Relaxed structures: Fm-3m Pt(100) on Fm-3m NaCl(100)

2 cells of Pt(100) on 1 of NaCl(100), with [010] along [011]; the film is strained by −0.2% and −0.2% in the plane and +0.5% along its normal. The learned potential PET-MAD placed the film on the substrate, for up to three pairs of terminations. DFT then relaxed up to 6 Å on each side of the interface, with the rest of the substrate held and the rest of the film rigid, and the same atoms of each slab alone.

The interface (Cl7Na7Pt12), relaxed in r2SCAN+rVV10:
26
Lattice="3.9255 0 0 0 3.9255 0 0 0 43.2" pbc="T T F"
Cl 1.966 1.96 6.999
Na 0.003 3.925 7.105
Na 1.974 1.968 9.812
Cl 0.003 3.925 9.844
Na 0 0 12.611
Cl 1.963 1.963 12.611
Cl 0 0 15.386
Na 1.963 1.963 15.386
Na 0 0 18.162
Cl 1.963 1.963 18.162
Na 1.949 1.984 20.938
Cl 3.912 0.02 20.956
Na 3.914 0.021 23.737
Cl 1.934 2.002 23.753
Pt 1.768 2.186 26.322
Pt 3.742 0.21 26.578
Pt 1.785 0.199 28.395
Pt 3.752 2.167 28.395
Pt 3.752 0.199 30.332
Pt 1.792 2.16 30.354
Pt 1.79 0.2 32.29
Pt 3.753 2.162 32.29
Pt 3.753 0.199 34.258
Pt 1.79 2.161 34.258
Pt 1.79 0.199 36.178
Pt 3.752 2.162 36.178

The strained slab of Fm-3m Pt(100) alone (Pt12), relaxed in r2SCAN+rVV10:
12
Lattice="3.9255 0 0 0 3.9255 0 0 0 23.04" pbc="T T F"
Pt 3.745 0.213 6.694
Pt 1.782 2.176 6.694
Pt 1.781 0.213 8.596
Pt 3.744 2.176 8.596
Pt 3.744 0.213 10.544
Pt 1.781 2.176 10.544
Pt 1.781 0.213 12.501
Pt 3.744 2.175 12.501
Pt 3.744 0.212 14.469
Pt 1.781 2.175 14.469
Pt 1.78 0.212 16.389
Pt 3.743 2.175 16.389
